Relaxed surfaces of RuTcB4 (Pmmn)

Miller indices refer to the conventional cell with roughly a = 2.9 Å, b = 7.3 Å, c = 5.0 Å. A slab's termination, or an adsorbate's site, needn't be the most stable one. Unless it was free, the lattice is the bulk crystal's, which may come from another functional.

A (001) slab (24 B, 6 Ru and 6 Tc atoms), relaxed in r2SCAN with the first 12 atoms held:
36
Lattice="2.9004 0 0 0 7.3405 0 0 0 27.8138" pbc="T T F"
Tc 0.725 1.835 12.229
B 0.725 4.043 12.249
B 0.725 6.968 12.249
B 2.175 0.373 13.056
B 2.175 3.298 13.056
Tc 2.175 5.505 13.076
Ru 2.175 1.835 14.744
B 2.175 4.038 14.728
B 2.175 6.973 14.728
B 0.725 0.368 15.585
B 0.725 3.302 15.585
Ru 0.725 5.505 15.569
Tc 0.725 1.835 7.341
B 0.725 4.021 7.404
B 0.725 6.99 7.404
B 2.175 0.362 7.949
B 2.175 3.308 7.949
Tc 2.175 5.505 8.095
Ru 2.175 1.835 9.75
B 2.175 4.027 9.719
B 2.175 6.984 9.719
B 0.725 0.368 10.573
B 0.725 3.303 10.573
Ru 0.725 5.505 10.564
Tc 0.725 1.835 17.238
B 0.725 4.042 17.258
B 0.725 6.969 17.258
B 2.175 0.359 18.069
B 2.175 3.312 18.069
Tc 2.175 5.505 18.079
Ru 2.175 1.835 19.724
B 2.175 4.028 19.831
B 2.175 6.983 19.831
B 0.725 0.367 20.427
B 0.725 3.304 20.427
Ru 0.725 5.505 20.437

A (101) slab (40 B, 10 Ru and 10 Tc atoms), relaxed in r2SCAN:
60
Lattice="5.7879 0 0 0 7.3405 0 0 0 25.3301" pbc="T T F"
Tc 4.351 1.835 7.327
Ru 1.436 1.835 7.398
B 1.452 4.023 7.399
B 4.333 4.043 7.378
B 1.452 6.988 7.399
B 4.333 6.967 7.378
B 5.777 0.352 7.937
B 5.777 3.318 7.937
B 2.903 0.366 7.992
B 2.903 3.305 7.992
Ru 0.002 5.505 8.111
Tc 2.891 5.505 8.081
Tc 2.903 1.835 9.745
B 0.004 4.028 9.738
B 2.882 4.026 9.73
B 0.004 6.983 9.738
B 2.882 6.984 9.73
Ru 5.775 1.835 9.754
B 1.451 0.372 10.578
B 4.33 0.367 10.567
B 1.451 3.298 10.578
B 4.33 3.304 10.567
Tc 1.44 5.505 10.564
Ru 4.339 5.505 10.581
Ru 4.331 1.835 12.245
B 1.427 4.041 12.236
B 4.34 4.036 12.249
B 1.427 6.97 12.236
B 4.34 6.974 12.249
Tc 1.446 1.835 12.257
B 0 0.371 13.094
B 2.876 0.366 13.081
B 0 3.3 13.094
B 2.876 3.304 13.081
Ru 2.885 5.505 13.085
Tc 5.769 5.505 13.073
Ru 2.877 1.835 14.749
Tc 5.775 1.835 14.766
B 2.886 4.037 14.763
B 5.765 4.043 14.752
B 2.886 6.974 14.763
B 5.765 6.968 14.752
B 1.424 0.358 15.593
B 4.333 0.356 15.6
B 1.424 3.313 15.593
B 4.333 3.314 15.6
Ru 1.441 5.505 15.576
Tc 4.313 5.505 15.585
Ru 1.425 1.835 17.219
Tc 4.325 1.835 17.249
B 4.312 4.036 17.338
B 4.312 6.975 17.338
B 1.439 4.022 17.393
B 1.439 6.989 17.393
B 5.763 0.353 17.931
B 5.763 3.318 17.931
Ru 5.78 5.505 17.932
B 2.883 0.373 17.953
B 2.883 3.297 17.953
Tc 2.864 5.505 18.003

A (111) slab (40 B, 10 Ru and 10 Tc atoms), relaxed in r2SCAN with the first 22 atoms held:
60
Lattice="5.7879 0 0 1.4534 7.7578 0 0 0 26.3249" pbc="T T F"
B 2.908 7.567 11.034
B 5.781 7.566 11.02
B 5.795 3.548 11.427
B 2.88 3.557 11.417
B 1.455 2.577 11.98
B 4.327 2.585 11.97
B 2.88 6.325 12.363
B 5.795 6.325 12.376
Tc 1.437 4.669 12.685
Ru 4.341 4.667 12.69
Tc 1.444 0.653 13.087
Ru 4.328 0.654 13.081
B 1.455 6.755 13.409
B 4.327 6.754 13.395
B 1.427 2.745 13.792
B 4.342 2.736 13.802
B 2.874 1.773 14.345
B 5.789 1.765 14.355
B 1.427 5.513 14.738
B 4.342 5.513 14.751
Ru 2.887 3.855 15.065
Tc 5.772 3.857 15.06
B 4.312 0.07 7.689
B 5.778 0.793 7.734
B 1.488 0.074 7.763
Tc 4.325 6.277 8.048
B 2.895 4.5 8.146
Ru 1.498 6.35 8.069
Ru 1.416 2.198 8.434
Tc 4.343 2.248 8.358
B 2.923 0.63 8.575
B 1.393 4.325 9.008
B 4.348 4.324 9.085
B 2.879 3.38 9.628
B 5.769 3.364 9.565
B 1.448 7.129 9.991
B 4.337 7.127 9.984
Tc 2.885 5.478 10.344
Ru 5.786 5.461 10.339
Tc 2.902 1.453 10.695
Ru 5.768 1.471 10.755
Ru 4.335 7.608 15.428
Tc 1.432 7.596 15.482
B 2.881 5.929 15.772
B 5.78 5.918 15.802
B 2.899 1.942 16.149
B 5.749 1.945 16.178
B 1.37 0.98 16.729
B 4.366 0.971 16.762
B 2.88 4.681 17.282
B 5.797 4.698 17.252
Ru 1.469 3.05 17.352
Tc 4.299 3.067 17.405
Ru 2.858 6.807 17.738
Tc 5.803 6.82 17.818
B 1.449 5.217 18.036
B 4.335 5.239 17.986
B 1.886 1.215 18.415
B 3.78 1.235 18.44
B 4.292 7.753 18.966

A (012) slab (40 B, 10 Ru and 10 Tc atoms), relaxed in r2SCAN with the first 22 atoms held:
60
Lattice="2.9004 0 0 0 15.5119 0 0 0 25.9169" pbc="T T F"
B 0.725 0.326 11.038
B 2.175 8.078 11.013
B 2.175 1.292 11.561
B 0.725 9.051 11.586
B 2.175 5.301 11.96
B 0.725 13.069 11.982
Ru 0.725 6.961 12.283
Tc 2.175 14.721 12.293
Ru 2.175 3.221 12.687
Tc 0.725 10.973 12.676
B 0.725 4.881 13.009
B 2.175 12.625 12.987
B 2.175 1.131 13.383
B 0.725 8.89 13.408
B 2.175 9.856 13.932
B 0.725 2.104 13.956
B 2.175 13.865 14.331
B 0.725 6.122 14.352
Ru 0.725 0.014 14.653
Tc 2.175 7.773 14.663
Tc 0.725 4.026 15.047
Ru 2.175 11.785 15.057
B 2.175 3.795 7.374
B 0.725 11.579 7.419
Tc 2.175 13.107 7.62
Ru 0.725 5.281 7.682
Tc 0.725 9.413 8.029
Ru 2.175 1.631 8.087
B 0.725 3.222 8.16
B 2.175 11.026 8.177
B 0.725 7.292 8.646
B 2.175 15.025 8.632
B 2.175 8.212 9.112
B 0.725 0.451 9.186
B 0.725 4.495 9.61
B 2.175 12.268 9.578
Tc 2.175 6.172 9.938
Ru 0.725 13.912 9.947
Tc 0.725 2.409 10.309
Ru 2.175 10.177 10.319
B 2.175 4.073 10.614
B 0.725 11.83 10.634
B 2.175 5.698 15.365
B 0.725 13.454 15.404
B 2.175 9.687 15.738
B 0.725 1.923 15.777
B 2.175 2.896 16.306
B 0.725 10.639 16.333
B 2.175 6.959 16.82
Ru 0.725 8.549 16.925
B 0.725 14.691 16.882
Tc 2.175 0.825 17
Ru 2.175 4.868 17.367
Tc 0.725 12.558 17.4
B 0.725 6.427 17.596
B 2.175 14.155 17.588
B 2.175 2.764 18.135
B 0.725 10.425 18.161
B 0.725 3.343 18.307
B 2.175 11.115 18.334
